Relaxed surfaces of Ag2CdSnS4 (Pm)

Miller indices refer to the conventional cell with roughly a = 6.8 Å, b = 4.1 Å, c = 7.2 Å, beta = 90.1°. A slab's termination, or an adsorbate's site, needn't be the most stable one. Unless it was free, the lattice is the bulk crystal's, which may come from another functional.

A (001) slab (2 Ag, 1 Cd, 4 S and 1 Sn atoms), relaxed in RPBE with the first 4 atoms held:
8
Lattice="4.1055 0 0 0 6.9328 0 0 0 19.6943" pbc="T T F"
Cd 2.053 6.756 8.54
S 2.053 2.5 8.796
Sn 2.053 3.43 11.042
S 2.053 5.871 11.059
S 0 6.187 7.226
Ag 0 3.882 7.982
Ag 0 0.213 11.796
S 0 2.645 12.358

A (001) slab (2 Ag, 1 Cd, 4 S and 1 Sn atoms), relaxed in RPBE with the first 4 atoms held:
8
Lattice="4.1055 0 0 0 6.9328 0 0 0 19.6943" pbc="T T F"
S 0 6.187 5.976
Ag 0 3.882 6.732
Cd 2.053 6.756 7.29
S 2.053 2.5 7.546
Sn 2.053 3.381 9.8
S 2.053 5.827 9.914
Ag 0 0.15 10.612
S 0 2.59 11.115

A (001) slab with H added as an adsorbate (4 Ag, 2 Cd, 1 H, 8 S and 2 Sn atoms), relaxed in RPBE with the first 8 atoms held:
17
Lattice="4.1055 6.9328 0 -4.1055 6.9328 0 0 0 19.6943" pbc="T T F"
S 0 2.645 6.086
S 0 9.578 6.086
Ag 0 0.213 6.648
Ag 0 7.145 6.648
S -2.053 5.871 7.386
S 2.053 5.871 7.386
Sn -2.053 10.362 7.403
Sn 2.053 10.362 7.403
S -1.888 9.486 9.731
S 1.888 9.486 9.731
Cd -2.234 6.86 9.868
Cd 2.234 6.86 9.868
Ag 0 3.373 10.485
Ag 0 10.989 10.683
S 0 5.933 10.903
S 0 13.3 11.444
H 0 6.339 12.193

A (010) slab with Ag2S2 beyond the crystal's formula (8 Ag, 3 Cd, 14 S and 3 Sn atoms), relaxed in r2SCAN+rVV10:
28
Lattice="6.7558 0 0 -0.0884 7.2184 0 0 0 26.3848" pbc="T T F"
S 5.992 2.654 6.829
S 2.29 0.014 7.567
Ag 3.924 1.822 7.685
Ag 6.542 0.57 7.855
Cd -0.008 3.503 9.02
S 2.579 3.548 9.101
Sn 3.27 5.854 9.188
S 5.695 5.88 9.166
Ag 3.552 2.297 11.132
S 6.045 2.32 11.106
Ag -0.073 7.174 11.146
S 2.527 7.017 11.299
Cd -0.031 3.461 13.192
S 2.576 3.509 13.192
Sn 3.456 5.73 13.192
S 5.842 5.882 13.192
S 2.527 7.017 15.086
Ag -0.073 7.174 15.239
Ag 3.552 2.297 15.253
S 6.045 2.32 15.279
Sn 3.27 5.854 17.197
S 5.695 5.88 17.218
S 2.579 3.548 17.284
Cd -0.008 3.503 17.365
Ag 6.542 0.57 18.53
Ag 3.924 1.822 18.7
S 2.29 0.014 18.818
S 5.992 2.654 19.556

A (010) slab with Ag2S2 beyond the crystal's formula (14 Ag, 6 Cd, 26 S and 6 Sn atoms), relaxed in r2SCAN+rVV10:
52
Lattice="6.7558 0 0 -0.1767 14.4367 0 0 0 26.3848" pbc="T T F"
S 5.987 2.759 6.872
S 2.764 7.558 7.511
S 2.274 0.126 7.557
Ag 3.918 1.921 7.699
Ag 6.541 0.631 7.815
Ag 0.586 7.022 8.214
S 5.477 13.065 8.932
S 2.342 10.845 8.994
Cd 0.04 3.452 9.116
S 2.619 3.669 9.058
Sn 3.413 5.974 9.099
Sn 3.045 13.117 9.189
S 5.778 5.787 9.464
Cd -0.01 11.042 9.698
S 6.086 2.107 11.1
Ag 3.639 2.485 11.061
S 5.703 9.365 11.082
Ag 3.191 9.617 11.068
Ag 6.509 14.11 11.066
S 2.633 7.001 11.302
S 2.357 14.258 11.306
Ag 0.129 7.186 11.377
Cd -0.01 3.254 13.192
S 2.6 3.459 13.192
Sn 3.502 5.682 13.192
S 5.891 5.689 13.192
Cd 6.351 10.491 13.192
S 2.233 10.713 13.192
Sn 3.191 12.908 13.192
S 5.593 12.958 13.192
Ag 0.129 7.186 15.008
S 2.633 7.001 15.083
S 2.357 14.258 15.078
S 6.086 2.107 15.284
Ag 3.639 2.485 15.324
S 5.703 9.365 15.303
Ag 3.191 9.617 15.317
Ag 6.509 14.11 15.319
Cd -0.01 11.042 16.687
S 5.778 5.787 16.92
Sn 3.045 13.117 17.196
Cd 0.04 3.452 17.269
S 2.619 3.669 17.327
Sn 3.413 5.974 17.286
S 2.342 10.845 17.391
S 5.477 13.065 17.453
Ag 0.586 7.022 18.171
Ag 6.541 0.631 18.57
Ag 3.918 1.921 18.686
S 2.274 0.126 18.828
S 2.764 7.558 18.874
S 5.987 2.759 19.513

A (010) slab with CdS2Sn beyond the crystal's formula (10 Ag, 6 Cd, 22 S and 6 Sn atoms), relaxed in r2SCAN+rVV10:
44
Lattice="6.7558 0 0 -0.1767 14.4367 0 0 0 26.3848" pbc="T T F"
S 2.189 14.286 7.497
Ag 2.605 1.922 8.532
S 5.74 13.212 8.826
S 5.821 6.154 8.975
Sn 3.356 6.278 9.012
S 2.53 10.79 9.13
Sn 3.355 13.048 9.107
S 2.552 3.983 9.656
Cd 0.12 11.186 9.661
Cd 0.019 4.106 9.874
S 6.001 2.089 11.003
Ag -0.041 14.096 10.983
S 5.957 9.434 11.105
Ag 0.019 7.026 11.189
Ag 3.492 9.695 11.187
S 2.582 7.206 11.323
S 2.526 14.229 11.253
Ag 3.565 2.361 11.423
Cd 6.444 3.144 13.192
S 2.344 3.625 13.192
S 5.79 5.689 13.192
Sn 3.376 5.845 13.192
Cd 6.551 10.625 13.192
S 2.418 10.797 13.192
Sn 3.369 12.992 13.192
S 5.776 13.1 13.192
Ag 3.565 2.361 14.962
S 2.582 7.206 15.062
S 2.526 14.229 15.131
Ag 0.019 7.026 15.196
Ag 3.492 9.695 15.198
S 5.957 9.434 15.279
S 6.001 2.089 15.382
Ag -0.041 14.096 15.401
Cd 0.019 4.106 16.511
S 2.552 3.983 16.729
Cd 0.12 11.186 16.724
S 2.53 10.79 17.254
Sn 3.355 13.048 17.278
S 5.821 6.154 17.409
Sn 3.356 6.278 17.373
S 5.74 13.212 17.559
Ag 2.605 1.922 17.852
S 2.189 14.286 18.888

A (010) slab with Cd2 beyond the crystal's formula (12 Ag, 8 Cd, 24 S and 6 Sn atoms), relaxed in r2SCAN+rVV10:
50
Lattice="7.2189 0 0 0.1654 13.5105 0 0 0 26.3848" pbc="T T F"
S 6.437 7.716 6.77
Sn 6.761 10.191 6.78
S 4.201 10.465 6.829
Cd 4.228 7.992 7.732
Cd 3.52 12.107 8.409
S 2.404 0.771 8.871
Ag 7.055 6.621 8.955
S 2.349 7.332 9.07
S 7.064 4.119 9.192
S 7.227 10.966 9.401
Ag 2.027 3.189 9.796
Ag 0.46 13.439 9.786
Ag 2.117 9.615 9.928
Sn 5.939 3.432 11.14
S 5.933 7.683 11.07
S 3.717 11.173 11.119
Cd 3.332 0.442 11.194
S 5.789 1.011 11.154
Cd 3.503 6.807 11.218
Sn 5.877 10.066 11.181
S 3.683 4.241 11.259
S 1.979 0.756 13.192
Ag 2.291 3.247 13.192
S 7.111 4.26 13.192
Ag 7.123 6.842 13.192
S 2.281 7.661 13.192
Ag 2.454 10.146 13.192
S 7.088 10.902 13.192
Ag 6.977 13.415 13.192
S 3.683 4.241 15.125
Cd 3.332 0.442 15.191
S 5.789 1.011 15.231
Sn 5.939 3.432 15.245
Cd 3.503 6.807 15.166
Sn 5.877 10.066 15.204
S 5.933 7.683 15.314
S 3.717 11.173 15.266
Ag 2.117 9.615 16.457
Ag 2.027 3.189 16.589
Ag 0.46 13.439 16.599
S 7.227 10.966 16.984
S 7.064 4.119 17.193
S 2.349 7.332 17.315
Ag 7.055 6.621 17.43
S 2.404 0.771 17.514
Cd 3.52 12.107 17.976
Cd 4.228 7.992 18.653
S 6.437 7.716 19.615
Sn 6.761 10.191 19.605
S 4.201 10.465 19.555

A (010) slab with CdS6Sn beyond the crystal's formula (10 Ag, 6 Cd, 26 S and 6 Sn atoms), relaxed in r2SCAN+rVV10:
48
Lattice="7.2189 0 0 0.1654 13.5105 0 0 0 26.3848" pbc="T T F"
S 1.718 1.541 7.429
S 0.416 10.939 7.604
Ag 0.408 13.241 8.139
S 1.171 3.287 8.304
S 6.127 7.802 8.866
S 4.102 4.338 8.955
S 3.729 10.97 8.998
Sn 6.017 10.207 9.126
Cd 3.282 13.458 9.188
S 5.562 0.828 9.324
Sn 6.123 3.141 9.371
Cd 4.111 6.752 9.737
Ag 2.658 3.299 10.779
Ag 6.971 6.811 11.042
Ag 2.558 9.976 10.999
S 2.219 7.478 11.064
S 2.046 0.905 11.217
S 7.143 10.831 11.322
Ag 7.172 13.371 11.256
S 7.074 4.219 11.404
Cd 3.295 0.039 13.192
S 5.699 0.922 13.192
Sn 5.677 3.317 13.192
S 3.417 4.133 13.192
Cd 3.286 6.794 13.192
S 5.784 7.616 13.192
Sn 5.78 10.03 13.192
S 3.559 10.951 13.192
S 7.074 4.219 14.981
S 7.143 10.831 15.063
Ag 7.172 13.371 15.129
S 2.046 0.905 15.168
Ag 6.971 6.811 15.342
S 2.219 7.478 15.32
Ag 2.558 9.976 15.386
Ag 2.658 3.299 15.605
Cd 4.111 6.752 16.648
Sn 6.123 3.141 17.014
S 5.562 0.828 17.061
Cd 3.282 13.458 17.197
Sn 6.017 10.207 17.259
S 4.102 4.338 17.43
S 3.729 10.97 17.387
S 6.127 7.802 17.518
S 1.171 3.287 18.081
Ag 0.408 13.241 18.245
S 0.416 10.939 18.781
S 1.718 1.541 18.956

A (001) slab with O added as an adsorbate (4 Ag, 2 Cd, 1 O, 8 S and 2 Sn atoms), relaxed in RPBE with the first 8 atoms held:
17
Lattice="4.1055 6.9328 0 -4.1055 6.9328 0 0 0 19.6943" pbc="T T F"
S 0 6.187 5.976
S 0 13.12 5.976
Ag 0 3.882 6.732
Ag 0 10.815 6.732
Cd -2.053 6.756 7.29
Cd 2.053 6.756 7.29
S -2.053 9.433 7.546
S 2.053 9.433 7.546
Sn -1.794 10.456 9.719
Sn 2.07 10.263 9.81
S -1.859 5.779 9.925
S 2.217 5.94 9.852
Ag -3.871 6.991 10.64
Ag 0.152 7.099 10.663
S 0.06 9.546 11.141
O 0.945 3.332 11.303
S -0.335 2.315 11.431

A (001) slab with O added as an adsorbate (4 Ag, 2 Cd, 1 O, 8 S and 2 Sn atoms), relaxed in RPBE with the first 8 atoms held:
17
Lattice="4.1055 6.9328 0 -4.1055 6.9328 0 0 0 19.6943" pbc="T T F"
S 0 6.187 5.976
S 0 13.12 5.976
Ag 0 3.882 6.732
Ag 0 10.815 6.732
Cd -2.053 6.756 7.29
Cd 2.053 6.756 7.29
S -2.053 9.433 7.546
S 2.053 9.433 7.546
Sn -2.031 10.321 9.805
Sn 2.052 10.326 9.804
S -2.014 5.853 9.917
S 2.029 5.851 9.925
Ag 0.005 7.144 10.679
Ag 0.009 13.747 10.841
S 0.011 9.588 11.137
S 0.011 2.396 11.266
O 0.011 2.953 12.672

A (001) slab (4 Ag, 2 Cd, 8 S and 2 Sn atoms), relaxed in RPBE with the first 8 atoms held:
16
Lattice="4.1055 6.9328 0 -4.1055 6.9328 0 0 0 19.6943" pbc="T T F"
S 0 6.187 5.976
S 0 13.12 5.976
Ag 0 3.882 6.732
Ag 0 10.815 6.732
Cd -2.053 6.756 7.29
Cd 2.053 6.756 7.29
S -2.053 9.433 7.546
S 2.053 9.433 7.546
Sn -2.054 10.321 9.797
Sn 2.051 10.32 9.798
S -2.053 5.833 9.912
S 2.059 5.835 9.916
Ag 0.003 0.164 10.621
Ag 0.005 7.096 10.603
S -0.001 2.603 11.117
S -0.001 9.532 11.113

A (001) slab with CO added as an adsorbate (4 Ag, 1 C, 2 Cd, 1 O, 8 S and 2 Sn atoms), relaxed in RPBE with the first 8 atoms held:
18
Lattice="4.1055 6.9328 0 -4.1055 6.9328 0 0 0 19.6943" pbc="T T F"
S 0 2.645 6.086
S 0 9.578 6.086
Ag 0 0.213 6.648
Ag 0 7.145 6.648
S -2.053 5.871 7.386
S 2.053 5.871 7.386
Sn -2.053 10.362 7.403
Sn 2.053 10.362 7.403
S 2.098 9.448 9.615
S -2.099 9.452 9.617
Cd -2.065 6.719 10.058
Cd 2.051 6.714 10.057
Ag 0.006 10.762 10.409
Ag -0.003 3.69 11.271
S -0.006 6.154 11.311
S -0.006 13.035 11.325
C -0.01 2.463 13.007
O -0.02 2.107 14.091

A (001) slab with CO added as an adsorbate (4 Ag, 1 C, 2 Cd, 1 O, 8 S and 2 Sn atoms), relaxed in RPBE with the first 8 atoms held:
18
Lattice="4.1055 6.9328 0 -4.1055 6.9328 0 0 0 19.6943" pbc="T T F"
S 0 6.187 5.976
S 0 13.12 5.976
Ag 0 3.882 6.732
Ag 0 10.815 6.732
Cd -2.053 6.756 7.29
Cd 2.053 6.756 7.29
S -2.053 9.433 7.546
S 2.053 9.433 7.546
Sn -2.036 10.26 9.817
Sn 2.038 10.26 9.817
S -1.941 5.786 9.935
S 1.944 5.787 9.934
Ag 0.002 13.848 10.486
S 0.001 2.46 11.068
S 0 9.467 11.098
Ag 0.002 6.489 11.459
C 0.012 6.64 13.541
O 0.025 6.77 14.677

A (001) slab with N added as an adsorbate (4 Ag, 2 Cd, 1 N, 8 S and 2 Sn atoms), relaxed in RPBE with the first 8 atoms held:
17
Lattice="4.1055 6.9328 0 -4.1055 6.9328 0 0 0 19.6943" pbc="T T F"
S 0 6.187 5.976
S 0 13.12 5.976
Ag 0 3.882 6.732
Ag 0 10.815 6.732
Cd -2.053 6.756 7.29
Cd 2.053 6.756 7.29
S -2.053 9.433 7.546
S 2.053 9.433 7.546
Sn -1.937 3.427 9.839
S -2.034 5.89 9.827
S 2.217 5.77 9.892
Sn -2.054 10.216 9.851
Ag 0.118 6.787 10.624
Ag 0.07 0.217 10.69
S 0.039 2.642 11.174
S -0.371 9.106 11.493
N 0.998 9.948 11.52

A (001) slab with N added as an adsorbate (4 Ag, 2 Cd, 1 N, 8 S and 2 Sn atoms), relaxed in RPBE with the first 8 atoms held:
17
Lattice="4.1055 6.9328 0 -4.1055 6.9328 0 0 0 19.6943" pbc="T T F"
S 0 6.187 5.976
S 0 13.12 5.976
Ag 0 3.882 6.732
Ag 0 10.815 6.732
Cd -2.053 6.756 7.29
Cd 2.053 6.756 7.29
S -2.053 9.433 7.546
S 2.053 9.433 7.546
Sn -1.945 3.326 9.9
Sn 1.945 3.326 9.9
S -2.084 5.837 9.856
S 2.084 5.837 9.856
Ag 0 7.099 10.503
S 0 9.536 11.057
Ag 0 13.368 11.181
S 0 2.672 11.955
N 0 1.243 12.461

A (001) slab with C added as an adsorbate (4 Ag, 1 C, 2 Cd, 8 S and 2 Sn atoms), relaxed in RPBE with the first 8 atoms held:
17
Lattice="4.1055 6.9328 0 -4.1055 6.9328 0 0 0 19.6943" pbc="T T F"
S 0 6.187 5.976
S 0 13.12 5.976
Ag 0 3.882 6.732
Ag 0 10.815 6.732
Cd -2.053 6.756 7.29
Cd 2.053 6.756 7.29
S -2.053 9.433 7.546
S 2.053 9.433 7.546
Sn 1.876 3.479 9.765
S 1.977 5.961 9.902
Sn 2.067 10.161 9.864
S -2.054 5.74 9.974
Ag 0.034 0.146 10.602
Ag -0.065 7.067 10.728
S -0.003 2.59 11.15
C 0.878 9.012 11.341
S -0.713 9.346 11.676

A (013) slab (10 Ag, 5 Cd, 20 S and 5 Sn atoms), relaxed in r2SCAN+rVV10 with the first 16 atoms held:
40
Lattice="6.7558 0 0 -0.0884 13.9907 0 0 0 24.8103" pbc="T T F"
S 5.964 4.571 11.322
Cd 6.608 6.939 11.382
Sn 3.388 11.587 11.356
S 5.766 11.604 11.385
Ag 0.017 13.948 11.405
S 2.543 13.961 11.427
S 2.443 7.038 11.546
Ag 3.512 4.711 11.555
S 5.964 1.149 13.383
Cd 6.608 3.517 13.443
Sn 3.388 8.165 13.417
S 5.766 8.182 13.446
Ag 0.017 10.526 13.467
S 2.543 10.539 13.488
Ag 3.512 1.289 13.616
S 2.443 3.616 13.607
S 6.014 11.262 7.085
S 2.651 0.049 7.424
Ag 3.816 11.929 7.827
Cd 0.233 13.304 7.874
S 5.928 1.074 9.248
S 5.972 7.759 9.15
Cd 6.478 10.15 9.263
Sn 3.508 1.167 9.36
S 2.809 3.414 9.457
S 2.399 10.494 9.485
Ag 3.768 8.421 9.832
Ag 0.496 3.016 9.976
Ag 0.245 6.729 15.02
Ag 3.793 12.245 15.122
Cd 6.473 13.742 15.416
S 2.403 0.124 15.548
Sn 3.351 4.73 15.505
S 2.609 7.143 15.533
S 5.757 4.696 15.603
S 5.94 11.334 15.645
Ag 0.241 2.997 17.038
S 5.705 1.008 17.498
S 2.549 3.68 17.521
Sn 3.278 1.148 17.659

A (011) slab (6 Ag, 3 Cd, 12 S and 3 Sn atoms), relaxed in r2SCAN+rVV10 with the first 8 atoms held:
24
Lattice="6.7558 0 0 -0.0884 8.2501 0 0 0 22.6533" pbc="T T F"
Cd 6.608 4.03 10.695
Ag 0.017 8.178 10.708
S 2.543 8.2 10.721
S 2.443 4.197 10.788
S 5.964 1.949 11.827
Sn 3.388 6.108 11.846
S 5.766 6.137 11.862
Ag 3.512 2.186 11.958
S 2.791 1.77 7.123
S 2.643 6.164 7.271
Ag 0.636 2.388 7.928
Cd 0.266 6.237 7.939
S 5.956 0.154 8.286
S 5.81 4.152 8.321
Ag 3.252 3.889 8.367
Sn 3.456 8.141 8.358
S 2.402 6.373 14.058
S 2.484 2.309 14.249
Ag 6.213 6.775 14.237
Cd 6.639 2.16 14.261
Ag 3.799 0.214 14.638
S 5.733 4.417 15.131
Sn 3.332 4.31 15.464
S 5.935 0.321 15.776

A (012) slab (8 Ag, 4 Cd, 16 S and 4 Sn atoms), relaxed in r2SCAN+rVV10 with the first 13 atoms held:
32
Lattice="6.7558 0 0 -0.0884 10.7677 0 0 0 24.2218" pbc="T T F"
S 2.443 6.921 10.02
S 5.964 4.457 10.272
Ag 3.512 4.639 10.474
Ag 0.017 10.713 11.237
S 2.543 10.73 11.256
Sn 3.388 8.386 11.641
S 5.766 8.408 11.666
Cd 6.608 3.829 12.556
S 2.443 3.957 12.698
S 5.964 1.493 12.951
Ag 3.512 1.675 13.152
Ag 0.017 7.748 13.915
S 2.543 7.765 13.934
S 2.629 10.032 7.291
S 6.041 7.328 7.399
Cd 0.26 9.492 7.767
Ag 3.826 7.978 8.154
S 2.82 2.961 8.665
S 5.943 0.632 8.91
Sn 3.52 0.737 8.997
Ag 0.504 2.687 9.239
Cd 6.561 6.793 9.76
S 5.75 5.466 14.336
Sn 3.349 5.402 14.366
Cd 6.551 0.528 15.222
Ag 3.781 9.752 15.21
S 2.4 0.911 15.272
S 5.935 8.976 15.888
Ag 0.195 4.169 16.088
S 2.544 4.747 16.551
S 5.732 2.247 16.955
Sn 3.31 2.32 17.116

A (211) slab (20 Ag, 10 Cd, 40 S and 10 Sn atoms), relaxed in r2SCAN+rVV10 with the first 32 atoms held:
80
Lattice="10.4632 0 0 -4.4761 15.3767 0 0 0 26.5086" pbc="T T F"
Cd 1.564 3.919 11.112
Cd 4.558 11.607 11.112
Ag 10.395 0.104 11.272
S 2.107 1.436 11.339
Ag 2.926 7.793 11.272
S 5.101 9.125 11.339
S 3.505 5.389 11.424
S 6.498 13.078 11.424
Sn 6.694 1.73 12.043
Sn -0.776 9.419 12.043
Ag 8.138 5.378 12.181
Ag 0.669 13.066 12.181
S -0.109 4.421 13.036
S 2.884 12.109 13.036
S 8.764 0.745 13.091
S 1.295 8.433 13.091
Cd 4.615 4.807 13.534
Cd -2.855 12.495 13.534
Ag 2.983 0.993 13.693
Ag 5.976 8.681 13.693
S 5.158 2.324 13.76
S 6.555 6.277 13.845
S -2.312 10.013 13.76
S -0.914 13.966 13.845
Sn -0.719 2.618 14.465
Sn 2.274 10.307 14.465
Ag 0.726 6.266 14.603
Ag 3.719 13.954 14.603
S 1.352 1.633 15.513
S 2.941 5.309 15.458
S 4.345 9.321 15.513
S 5.935 12.997 15.458
Sn 1.266 0.813 7.289
S 4.428 2.414 8.139
S 7.448 10.031 8.117
Ag 2.318 3.459 8.227
Ag 5.35 11.117 8.263
S 6.312 6.297 8.379
S -1.753 14.389 8.412
S 9.696 0.67 8.773
S 2.47 8.002 8.754
S 0.37 4.62 8.903
S 3.288 12.099 8.89
Cd 9.074 2.986 9.302
Cd 1.727 10.2 9.349
Ag 4.826 4.635 9.464
Ag 0.366 7.17 9.528
Sn 6.603 8.283 9.547
Ag 3.525 14.446 9.493
Ag -2.63 12.009 9.628
Sn 3.763 0.73 9.725
S 7.093 3.606 10.626
S -0.205 11.247 10.595
S -1.69 7.525 10.817
S 1.384 15.177 10.752
Ag 6.181 1.785 16.034
Cd 7.383 5.442 16.05
Cd -0.007 13.356 16.106
Ag -1.504 9.494 16.155
S 0.732 10.827 16.227
S -1.088 7.004 16.258
S 2.107 14.753 16.294
S 8.415 3.031 16.378
Sn 2.512 3.431 16.865
Sn 5.411 11.116 16.864
Ag -3.553 14.856 16.91
S 4.815 3.009 17.778
Ag 3.676 6.464 17.769
S 5.616 4.926 17.921
S -2.98 10.602 17.888
Cd 0.483 6.292 17.964
Ag 2.199 9.828 18.047
Cd 3.685 14.075 17.978
S -1.287 14.403 18
Ag -0.424 1.844 18.155
S 1.012 3.874 18.649
S 3.843 11.62 18.591
S 2.126 7.703 19.091
S 5.587 15.014 19.191
Sn -2.897 13.071 19.309

A (310) slab (12 Ag, 6 Cd, 24 S and 6 Sn atoms), relaxed in r2SCAN+rVV10 with the first 20 atoms held:
48
Lattice="7.2189 0 0 0.0827 13.7575 0 0 0 27.8957" pbc="T T F"
Sn 5.917 10.319 12.031
Ag 7.136 3.429 12.051
S 5.921 5.671 12.142
S 7.212 12.466 12.29
Cd 3.502 5.272 12.849
S 3.661 0.518 13.147
Ag 2.538 12.018 13.085
S 2.237 7.336 13.256
Sn 5.834 0.041 13.993
Ag 7.136 6.909 14.013
S 5.921 9.151 14.104
S 7.13 2.189 14.252
Cd 3.502 8.752 14.811
Ag 2.455 1.741 15.046
S 3.661 3.998 15.109
S 2.237 10.816 15.218
Sn 5.834 3.522 15.955
Ag 7.136 10.389 15.974
S 5.921 12.631 16.065
S 7.13 5.669 16.213
S 4.038 3.671 6.7
Ag 3.008 1.786 7.71
Sn 5.223 4.12 8.631
S 7.174 5.613 8.604
S 2.397 13.666 8.97
S 3.847 7.317 9.122
Ag 0.393 1.176 9.397
Ag 2.825 5.247 9.746
S 5.728 2.344 10.195
Sn 5.999 7.066 10.178
S 0.096 9.091 10.407
Cd 3.367 1.322 10.68
Ag 2.743 8.551 11.075
S 3.797 10.843 11.149
S 2.332 3.574 11.384
Ag 2.465 6.011 16.115
Cd 3.424 12.541 16.349
S 3.8 7.806 17.31
Ag 7.032 0.571 17.394
S 2.225 0.688 17.392
Sn 6.134 7.339 17.924
S 0.556 8.938 17.903
S 5.722 2.563 18.155
Cd 3.18 2.612 18.513
Cd 3.298 6.049 19.109
Ag 7.082 4.347 19.37
S 5.652 6.277 20.013
S 2.167 4.154 20.061

A (310) slab (18 Ag, 9 Cd, 36 S and 9 Sn atoms), relaxed in r2SCAN+rVV10 with the first 20 atoms held:
72
Lattice="7.2189 0 0 0.0827 13.7575 0 0 0 33.7805" pbc="T T F"
Cd 3.502 8.752 14.811
Ag 2.455 1.741 15.046
S 3.661 3.998 15.109
S 2.237 10.816 15.218
Sn 5.834 3.522 15.955
Ag 7.136 10.389 15.974
S 5.921 12.631 16.065
S 7.13 5.669 16.213
Cd 3.502 12.232 16.772
Ag 2.455 5.221 17.008
S 3.661 7.479 17.07
S 2.154 0.538 17.179
Ag 7.053 0.112 17.936
Sn 5.834 7.002 17.916
S 5.838 2.354 18.027
S 7.13 9.149 18.175
Cd 3.419 1.955 18.734
Ag 2.455 8.701 18.97
S 3.661 10.959 19.032
S 2.154 4.019 19.141
S 4.099 3.681 6.78
Ag 3.058 1.793 7.772
Sn 5.267 4.097 8.728
S 7.182 5.642 8.735
S 2.428 13.656 8.99
S 3.839 7.351 9.217
Ag 0.444 1.191 9.453
Ag 2.85 5.234 9.741
S 5.78 2.336 10.299
Sn 5.977 7.1 10.288
S 0.062 9.149 10.479
Cd 3.461 1.182 10.768
S 3.789 10.881 11.018
Ag 2.694 8.606 11.189
S 2.381 3.487 11.312
Ag 7.233 3.62 12.039
Sn 5.867 10.447 12.035
S 5.93 5.764 12.303
S 7.206 12.566 12.275
Cd 3.515 5.154 12.782
Ag 2.464 11.769 12.925
S 3.611 0.389 13.224
S 2.303 7.252 13.262
Sn 5.846 0.035 13.965
Ag 7.208 7.096 14.067
S 5.883 9.236 14.127
S 7.118 2.224 14.27
Ag 6.975 3.713 19.846
Sn 5.812 10.359 19.861
S 5.787 5.918 20.051
S 7.111 12.499 20.069
Cd 3.315 5.768 20.546
S 3.437 0.583 21.047
Ag 2.378 11.914 21.057
S 1.966 7.723 21.211
Ag 2.577 2.919 21.607
Sn 5.691 0.079 21.687
S 7.035 2.121 21.867
Ag 0.298 6.007 21.928
S 5.75 9.017 21.852
Cd 3.34 9.378 22.405
S 3.885 4.631 22.946
Ag 7.236 10.534 22.985
S 2.219 11.233 23.519
Sn 5.898 3.472 23.69
S 5.557 12.551 23.697
S 0.483 4.944 24.14
Cd 3.238 13.471 24.297
Cd 2.416 3.172 24.583
Ag 6.855 0.384 24.933
S 4.929 2.179 25.365
S 1.745 1.084 25.708

A (201) slab (8 Ag, 4 Cd, 16 S and 4 Sn atoms), relaxed in r2SCAN+rVV10 with the first 12 atoms held:
32
Lattice="3.9949 0 0 0 16.0149 0 0 0 27.4906" pbc="T T F"
S 0 7.736 11.837
Sn 1.997 9.26 12.042
Ag 0 0.119 12.594
S 0 13.665 12.785
S 1.997 4.275 13.29
Ag 0 5.813 13.737
Cd 1.997 12.795 13.916
S 1.997 10.26 14.201
S 0 1.19 14.882
Sn 1.997 2.715 15.087
Ag 0 9.589 15.639
S 0 7.119 15.83
S 1.997 0.803 7.085
Ag 0 2.03 7.789
S 0 13.995 8.932
Sn 1.997 15.466 9.03
S 0 3.849 9.454
S 1.997 10.668 10.19
Ag 0 5.999 10.3
Cd 1.997 3.144 10.802
Ag 0 12.113 10.816
S 1.997 0.659 11.143
S 1.997 13.76 16.464
Cd 1.997 6.027 16.58
Ag 0 15.267 17.21
S 1.997 3.65 17.316
S 0 10.555 17.896
Ag 0 2.332 18.093
Sn 1.997 12.033 18.157
S 0 0.44 19.512
Cd 1.997 15.057 19.768
S 1.997 12.72 20.392

A (21-1) slab (10 Ag, 5 Cd, 20 S and 5 Sn atoms), relaxed in r2SCAN+rVV10 with the first 15 atoms held:
40
Lattice="8.2506 0 0 3.941 9.6926 0 0 0 26.002" pbc="T T F"
S 10.016 4.85 11.359
S 5.826 4.769 11.494
S 6.105 0.754 12.127
Ag 8.024 8.878 12.072
Sn 3.696 9.016 12.09
S 1.856 0.704 12.277
Cd 7.9 5.124 12.757
Ag 3.796 4.97 12.899
S 3.7 7.356 13.795
S 7.76 7.276 13.93
Ag 6.017 1.692 14.508
Sn 1.69 1.83 14.527
S 8.039 3.261 14.563
S 3.791 3.211 14.713
Cd 9.834 7.631 15.193
Sn 8.24 3.98 6.552
S 6.404 5.596 6.868
S 10.261 5.598 7.35
Ag 4.275 4.566 7.435
S 3.907 2.395 8.802
S 8.058 2.616 8.762
Ag 8.147 0.295 8.925
Cd 4.176 0.109 9.073
Ag 6.158 5.682 9.273
Sn 10.092 6.408 9.568
S 7.968 7.571 9.817
S 3.946 7.835 9.903
Ag 1.841 2.443 10.335
Cd 6.007 2.66 10.252
Ag 5.742 6.856 15.325
S 5.595 9.682 16.034
S 5.909 0.139 16.51
Sn 3.501 4.447 16.95
Ag 7.911 4.354 16.95
S 9.933 5.939 17.083
Ag 3.73 0.879 17.196
Cd 7.989 1.06 17.35
S 5.641 5.401 17.299
S 2.818 2.699 18.632
S 8.991 2.78 18.814

A (12-1) slab (12 Ag, 6 Cd, 24 S and 6 Sn atoms), relaxed in r2SCAN+rVV10 with the first 19 atoms held:
48
Lattice="9.8264 0 0 0.6586 10.6992 0 0 0 25.2722" pbc="T T F"
Ag 9.838 1.368 10.625
S 3.669 6.631 10.66
Ag 4.219 0.671 10.906
S 2.402 10.362 11.312
Cd 2.471 4.542 11.501
S 6.342 9.528 11.647
Sn 6.615 3.627 11.869
S 4.369 2.896 12.164
S 8.253 2.027 12.513
Ag 5.254 7.464 12.478
Ag 9.461 6.766 12.759
S 6.986 5.758 13.165
Cd 7.713 10.637 13.354
S 1.099 4.925 13.5
Sn 2.031 9.723 13.722
S 9.612 8.991 14.017
Ag 9.838 2.86 14.331
S 3.669 8.123 14.366
Ag 4.219 2.163 14.612
S 6.957 7.942 7.694
Sn 6.751 2.186 7.849
Ag 4.909 9.08 7.949
S 2.502 9.445 7.898
S 4.604 0.865 8.305
S 8.369 0.577 8.718
Cd 2.112 1.235 8.662
Ag 5.603 6.636 9.164
S 1.342 3.406 9.547
S 6.846 4.378 9.58
Ag 9.268 4.959 9.717
Cd 7.854 9.239 9.66
Sn 2.049 8.298 9.969
S 9.682 7.402 10.262
S 1.596 0.938 15.162
Cd 2.492 6.031 15.273
S 5.936 0.56 15.52
Sn 6.427 5.235 15.541
S 4.292 4.308 15.985
S 8.441 4.112 16.32
Ag 8.176 9.235 16.323
Ag 5.066 9.223 16.362
Cd 7.944 1.706 16.508
S 6.681 7.249 16.822
Ag 9.12 6.746 16.966
S 1.569 7.406 17.252
Sn 1.86 9.87 17.271
S 9.529 10.63 18.007
S 3.904 10.321 18.25
